Relaxed structures from a DFT study of SiCl4 adsorbed on Si(111), with one H on each top Si atom

They can include metastable forms and reference structures, such as a clean host or a free molecule. Learned potentials proposed many of the starting structures, and made any amorphous part.

A slab (Cl4H18Si55), relaxed in r2SCAN+rVV10 with the first 27 atoms held:
77
Lattice="11.531 0 0 -5.7655 9.9862 0 0 0 31" pbc="T T F"
H 1.922 1.11 5
H 5.766 1.11 5
H 9.609 1.11 5
H 0 4.438 5
H 3.844 4.438 5
H 7.687 4.438 5
H -1.922 7.767 5
H 1.922 7.767 5
H 5.766 7.767 5
Si 1.922 1.11 6.496
Si 5.766 1.11 6.496
Si 9.609 1.11 6.496
Si 0 4.438 6.496
Si 3.844 4.438 6.496
Si 7.687 4.438 6.496
Si -1.922 7.767 6.496
Si 1.922 7.767 6.496
Si 5.766 7.767 6.496
Si 0 0 7.28
Si 3.844 0 7.28
Si 7.687 0 7.28
Si -1.922 3.329 7.28
Si 1.922 3.329 7.28
Si 5.766 3.329 7.28
Si -3.844 6.657 7.28
Si 0 6.657 7.28
Si 3.844 6.657 7.28
Si 0 0.001 9.625
Si 3.844 0.001 9.629
Si 7.687 0.001 9.629
Si -1.922 3.33 9.629
Si 1.922 3.33 9.629
Si 5.766 3.329 9.629
Si -3.843 6.657 9.629
Si 0 6.658 9.631
Si 3.843 6.657 9.629
Si 0 2.218 10.412
Si 3.844 2.22 10.417
Si 7.688 2.219 10.417
Si -1.921 5.548 10.419
Si 1.922 5.548 10.419
Si 5.766 5.548 10.417
Si -3.845 8.878 10.41
Si 0.001 8.877 10.419
Si 3.845 8.877 10.412
Si 0 2.218 12.762
Si 3.844 2.22 12.768
Si 7.688 2.22 12.768
Si -1.921 5.549 12.772
Si 1.922 5.549 12.772
Si 5.766 5.549 12.769
Si -3.846 8.879 12.758
Si 0 8.877 12.772
Si 3.846 8.878 12.761
Si 1.922 1.109 13.527
Si 5.766 1.111 13.531
Si 9.611 1.109 13.528
Si 0.001 4.434 13.528
Si 3.845 4.439 13.532
Si 7.688 4.438 13.532
Si -1.927 7.771 13.523
Si 1.927 7.77 13.526
Si 5.767 7.769 13.527
H 1.921 1.105 15.023
H 5.767 1.118 15.027
H 9.613 1.107 15.024
H 0.003 4.416 15.022
H 3.847 4.436 15.028
H 7.684 4.435 15.028
H -1.95 7.784 15.014
H 1.947 7.779 15.019
H 5.768 7.772 15.023
Cl -1.696 5.784 17.335
Cl -0.051 8.654 17.297
Cl 1.609 5.799 17.424
Si -0.065 6.765 18.023
Cl -0.122 6.827 20.042

A slab (Cl4H18Si55), relaxed in r2SCAN+rVV10 with the first 27 atoms held:
77
Lattice="11.531 0 0 -5.7655 9.9862 0 0 0 31" pbc="T T F"
H 1.922 1.11 5
H 5.766 1.11 5
H 9.609 1.11 5
H 0 4.438 5
H 3.844 4.438 5
H 7.687 4.438 5
H -1.922 7.767 5
H 1.922 7.767 5
H 5.766 7.767 5
Si 1.922 1.11 6.496
Si 5.766 1.11 6.496
Si 9.609 1.11 6.496
Si 0 4.438 6.496
Si 3.844 4.438 6.496
Si 7.687 4.438 6.496
Si -1.922 7.767 6.496
Si 1.922 7.767 6.496
Si 5.766 7.767 6.496
Si 0 0 7.28
Si 3.844 0 7.28
Si 7.687 0 7.28
Si -1.922 3.329 7.28
Si 1.922 3.329 7.28
Si 5.766 3.329 7.28
Si -3.844 6.657 7.28
Si 0 6.657 7.28
Si 3.844 6.657 7.28
Si 0.001 0 9.628
Si 3.843 0 9.628
Si 7.688 -0.001 9.629
Si -1.922 3.328 9.629
Si 1.922 3.328 9.628
Si 5.766 3.328 9.629
Si -3.843 6.657 9.629
Si 0 6.657 9.63
Si 3.844 6.657 9.63
Si 0.001 2.219 10.416
Si 3.844 2.218 10.416
Si 7.688 2.218 10.416
Si -1.921 5.547 10.416
Si 1.923 5.545 10.416
Si 5.766 5.547 10.416
Si -3.843 8.876 10.416
Si -0.001 8.877 10.414
Si 3.846 8.877 10.415
Si 0 2.218 12.767
Si 3.845 2.218 12.767
Si 7.688 2.218 12.768
Si -1.922 5.547 12.768
Si 1.922 5.543 12.768
Si 5.767 5.547 12.767
Si -3.843 8.875 12.767
Si -0.003 8.878 12.764
Si 3.847 8.877 12.767
Si 1.923 1.108 13.529
Si 5.767 1.109 13.53
Si 9.61 1.109 13.531
Si 0 4.436 13.531
Si 3.846 4.436 13.531
Si 7.689 4.437 13.531
Si -1.921 7.765 13.53
Si 1.922 7.766 13.508
Si 5.768 7.765 13.53
H 1.923 1.108 15.025
H 5.766 1.111 15.026
H 9.611 1.113 15.027
H -0.005 4.433 15.026
H 3.852 4.433 15.026
H 7.688 4.437 15.026
H -1.923 7.764 15.026
H 1.918 7.77 14.998
H 5.773 7.763 15.026
Cl 1.944 5.826 17.358
Cl 0.288 8.688 17.433
Cl 3.595 8.692 17.375
Si 1.954 7.725 18.059
Cl 1.99 7.691 20.08

A slab (Cl4H18Si55), relaxed in r2SCAN+rVV10 with the first 27 atoms held:
77
Lattice="11.531 0 0 -5.7655 9.9862 0 0 0 31" pbc="T T F"
H 1.922 1.11 5
H 5.766 1.11 5
H 9.609 1.11 5
H 0 4.438 5
H 3.844 4.438 5
H 7.687 4.438 5
H -1.922 7.767 5
H 1.922 7.767 5
H 5.766 7.767 5
Si 1.922 1.11 6.496
Si 5.766 1.11 6.496
Si 9.609 1.11 6.496
Si 0 4.438 6.496
Si 3.844 4.438 6.496
Si 7.687 4.438 6.496
Si -1.922 7.767 6.496
Si 1.922 7.767 6.496
Si 5.766 7.767 6.496
Si 0 0 7.28
Si 3.844 0 7.28
Si 7.687 0 7.28
Si -1.922 3.329 7.28
Si 1.922 3.329 7.28
Si 5.766 3.329 7.28
Si -3.844 6.657 7.28
Si 0 6.657 7.28
Si 3.844 6.657 7.28
Si 0 0.001 9.629
Si 3.843 0 9.628
Si 7.687 0.001 9.629
Si -1.922 3.329 9.629
Si 1.922 3.33 9.63
Si 5.766 3.33 9.63
Si -3.843 6.658 9.629
Si -0.001 6.659 9.628
Si 3.844 6.658 9.63
Si 0.001 2.22 10.417
Si 3.844 2.218 10.414
Si 7.688 2.22 10.417
Si -1.921 5.548 10.417
Si 5.768 5.549 10.416
Si 1.921 5.55 10.416
Si -3.843 8.877 10.416
Si 0 8.878 10.415
Si 3.844 8.877 10.415
Si 0.001 2.22 12.768
Si 3.843 2.217 12.765
Si 7.688 2.22 12.768
Si -1.92 5.549 12.768
Si 1.92 5.553 12.768
Si 5.769 5.551 12.768
Si -3.844 8.877 12.768
Si -0.001 8.88 12.766
Si 3.845 8.879 12.766
Si 1.922 1.109 13.53
Si 5.766 1.112 13.531
Si 9.611 1.111 13.531
Si 0.002 4.439 13.533
Si 3.844 4.439 13.51
Si 7.691 4.439 13.531
Si -1.921 7.768 13.53
Si 1.922 7.773 13.527
Si 5.765 7.769 13.532
H 1.921 1.106 15.026
H 5.765 1.111 15.027
H 9.611 1.109 15.027
H 0.001 4.437 15.029
H 3.844 4.434 15
H 7.697 4.436 15.027
H -1.919 7.768 15.026
H 1.919 7.789 15.022
H 5.764 7.774 15.028
Cl 2.29 5.755 17.327
Cl 5.567 5.316 17.373
Cl 3.545 2.7 17.494
Si 3.797 4.625 18.068
Cl 3.781 4.736 20.086
